Relaxed structures from a DFT study of BBB adsorbed on Al-terminated Al3Ta(110)

They can include metastable forms and reference structures, such as a clean host or a free molecule. Learned potentials proposed many of the starting structures, and made any amorphous part.

A slab (Al66B3Ta18), relaxed in rev-vdW-DF2 with the first 48 atoms held:
87
Lattice="10.8783 0 0 -2.7196 12.8247 0 0 0 22.5" pbc="T T F"
Al 1.36 2.138 6
Al 4.079 2.138 6
Al 6.799 2.138 6
Al 9.518 2.138 6
Al -1.36 6.412 6
Al 1.36 6.412 6
Al 4.079 6.412 6
Al 6.799 6.412 6
Al -1.36 10.687 6
Al 1.36 10.687 6
Al 4.079 10.687 6
Al 6.799 10.687 6
Al 0 0 7.36
Ta 2.72 0 7.36
Al 5.439 0 7.36
Ta 8.159 0 7.36
Ta 0 4.275 7.36
Al 2.72 4.275 7.36
Ta 5.439 4.275 7.36
Al 8.159 4.275 7.36
Al 0 8.55 7.36
Ta 2.72 8.55 7.36
Al 5.439 8.55 7.36
Ta 8.159 8.55 7.36
Al 1.36 2.138 8.72
Al 4.079 2.138 8.72
Al 6.799 2.138 8.72
Al 9.518 2.138 8.72
Al -1.36 6.412 8.72
Al 1.36 6.412 8.72
Al 4.079 6.412 8.72
Al 6.799 6.412 8.72
Al -1.36 10.687 8.72
Al 1.36 10.687 8.72
Al 4.079 10.687 8.72
Al 6.799 10.687 8.72
Ta 0 0 10.079
Al 2.72 0 10.079
Ta 5.439 0 10.079
Al 8.159 0 10.079
Al 0 4.275 10.079
Ta 2.72 4.275 10.079
Al 5.439 4.275 10.079
Ta 8.159 4.275 10.079
Ta 0 8.55 10.079
Al 2.72 8.55 10.079
Ta 5.439 8.55 10.079
Al 8.159 8.55 10.079
Al 1.359 2.139 11.418
Al 4.077 2.128 11.408
Al 6.801 2.135 11.408
Al 9.52 2.146 11.417
Al 1.368 6.397 11.414
Al 4.088 6.395 11.407
Al 6.79 6.397 11.408
Al 9.509 6.399 11.414
Al -1.375 10.711 11.431
Al 1.375 10.71 11.433
Al 4.082 10.689 11.427
Al 6.795 10.69 11.421
Ta 8.16 0.02 12.781
Ta 5.439 4.239 12.763
Ta -0.003 4.332 12.826
Ta 2.756 8.522 12.797
Ta 8.12 8.527 12.799
Al 0 8.581 12.766
Ta -0.002 12.815 12.776
Al 5.454 0.016 13.004
Al 10.862 0.031 13.013
Al 2.735 4.247 13.005
Al 8.14 4.254 13.002
Al 5.437 8.542 13.061
Al 4.122 6.34 14.046
Al 6.753 6.343 14.049
Al 1.356 2.138 14.076
Al 4.066 2.113 14.06
Al 6.799 2.132 14.059
Al 9.531 2.157 14.072
Al 1.43 6.384 14.114
Al 9.445 6.386 14.118
Al 4.094 10.722 14.083
Al 6.779 10.725 14.073
Al -1.381 10.817 14.216
Al 1.386 10.813 14.231
B 1.379 8.642 14.491
B -1.381 8.652 14.492
B 0.001 9.185 15.09

A slab (Al66B3Ta18), relaxed in rev-vdW-DF2 with the first 48 atoms held:
87
Lattice="10.8783 0 0 -2.7196 12.8247 0 0 0 22.5" pbc="T T F"
Al 1.36 2.138 6
Al 4.079 2.138 6
Al 6.799 2.138 6
Al 9.518 2.138 6
Al -1.36 6.412 6
Al 1.36 6.412 6
Al 4.079 6.412 6
Al 6.799 6.412 6
Al -1.36 10.687 6
Al 1.36 10.687 6
Al 4.079 10.687 6
Al 6.799 10.687 6
Al 0 0 7.36
Ta 2.72 0 7.36
Al 5.439 0 7.36
Ta 8.159 0 7.36
Ta 0 4.275 7.36
Al 2.72 4.275 7.36
Ta 5.439 4.275 7.36
Al 8.159 4.275 7.36
Al 0 8.55 7.36
Ta 2.72 8.55 7.36
Al 5.439 8.55 7.36
Ta 8.159 8.55 7.36
Al 1.36 2.138 8.72
Al 4.079 2.138 8.72
Al 6.799 2.138 8.72
Al 9.518 2.138 8.72
Al -1.36 6.412 8.72
Al 1.36 6.412 8.72
Al 4.079 6.412 8.72
Al 6.799 6.412 8.72
Al -1.36 10.687 8.72
Al 1.36 10.687 8.72
Al 4.079 10.687 8.72
Al 6.799 10.687 8.72
Ta 0 0 10.079
Al 2.72 0 10.079
Ta 5.439 0 10.079
Al 8.159 0 10.079
Al 0 4.275 10.079
Ta 2.72 4.275 10.079
Al 5.439 4.275 10.079
Ta 8.159 4.275 10.079
Ta 0 8.55 10.079
Al 2.72 8.55 10.079
Ta 5.439 8.55 10.079
Al 8.159 8.55 10.079
Al 1.368 2.12 11.406
Al 4.071 2.123 11.408
Al 6.79 2.124 11.414
Al 9.527 2.122 11.413
Al -1.344 6.436 11.434
Al 1.363 6.413 11.427
Al 4.075 6.415 11.422
Al 6.784 6.437 11.431
Al -1.362 10.678 11.408
Al 1.363 10.685 11.408
Al 4.08 10.695 11.417
Al 6.798 10.689 11.417
Ta 8.156 0.056 12.825
Ta 0.035 4.246 12.797
Ta 5.402 4.252 12.8
Al 8.159 4.309 12.765
Ta 8.156 8.541 12.774
Ta 2.722 8.569 12.78
Ta 0.001 12.789 12.764
Al 0.016 8.565 13.002
Al 5.423 8.58 13.012
Al -2.703 12.796 13.004
Al 2.701 12.803 13.001
Al 2.718 4.268 13.061
Al 1.402 2.065 14.046
Al 4.035 2.068 14.047
Al 6.727 2.112 14.115
Al 9.589 2.11 14.111
Al 1.374 6.446 14.084
Al 4.06 6.45 14.074
Al -1.372 10.663 14.059
Al 1.361 10.681 14.058
Al 4.092 10.705 14.072
Al 6.796 10.687 14.075
Al -1.334 6.542 14.235
Al 6.78 6.546 14.219
B 6.781 4.38 14.492
B 9.536 4.371 14.489
B 8.16 4.925 15.088

A slab (Al66B3Ta18), relaxed in rev-vdW-DF2 with the first 48 atoms held:
87
Lattice="10.8783 0 0 -2.7196 12.8247 0 0 0 22.5" pbc="T T F"
Al 1.36 2.138 6
Al 4.079 2.138 6
Al 6.799 2.138 6
Al 9.518 2.138 6
Al -1.36 6.412 6
Al 1.36 6.412 6
Al 4.079 6.412 6
Al 6.799 6.412 6
Al -1.36 10.687 6
Al 1.36 10.687 6
Al 4.079 10.687 6
Al 6.799 10.687 6
Al 0 0 7.36
Ta 2.72 0 7.36
Al 5.439 0 7.36
Ta 8.159 0 7.36
Ta 0 4.275 7.36
Al 2.72 4.275 7.36
Ta 5.439 4.275 7.36
Al 8.159 4.275 7.36
Al 0 8.55 7.36
Ta 2.72 8.55 7.36
Al 5.439 8.55 7.36
Ta 8.159 8.55 7.36
Al 1.36 2.138 8.72
Al 4.079 2.138 8.72
Al 6.799 2.138 8.72
Al 9.518 2.138 8.72
Al -1.36 6.412 8.72
Al 1.36 6.412 8.72
Al 4.079 6.412 8.72
Al 6.799 6.412 8.72
Al -1.36 10.687 8.72
Al 1.36 10.687 8.72
Al 4.079 10.687 8.72
Al 6.799 10.687 8.72
Ta 0 0 10.079
Al 2.72 0 10.079
Ta 5.439 0 10.079
Al 8.159 0 10.079
Al 0 4.275 10.079
Ta 2.72 4.275 10.079
Al 5.439 4.275 10.079
Ta 8.159 4.275 10.079
Ta 0 8.55 10.079
Al 2.72 8.55 10.079
Ta 5.439 8.55 10.079
Al 8.159 8.55 10.079
Al 1.384 2.133 11.421
Al 4.085 2.149 11.43
Al 6.786 2.11 11.429
Al 9.541 2.104 11.416
Al 4.07 6.406 11.422
Al 6.798 6.432 11.429
Al -1.363 10.693 11.412
Al 1.361 10.692 11.415
Al 4.075 10.694 11.423
Al 6.788 10.699 11.415
Al 1.358 6.386 11.46
Al -1.35 6.454 11.476
Al 8.242 4.204 12.593
Ta 8.157 0.04 12.817
Ta 0.043 4.245 12.849
Ta 2.686 8.547 12.788
Ta 8.122 8.569 12.795
Ta 0.007 12.806 12.779
Ta 5.537 4.277 12.92
Al -0.007 8.593 12.911
Al 2.765 4.27 13.009
Al 5.386 8.581 13.009
Al -2.707 12.795 12.995
Al 2.711 12.817 13.022
Al 1.399 2.083 14.076
Al 4.075 2.094 14.088
Al 9.567 2.1 14.11
Al 4.02 6.459 14.078
Al 6.708 6.463 14.107
Al -1.384 10.689 14.072
Al 1.348 10.689 14.073
Al 4.057 10.696 14.077
Al 6.764 10.707 14.072
Al 6.802 2.151 14.178
Al 1.319 6.402 14.16
B 7.39 4.362 14.468
Al 9.334 6.945 14.471
B 9.06 4.581 14.561
B -0.37 5.303 14.805
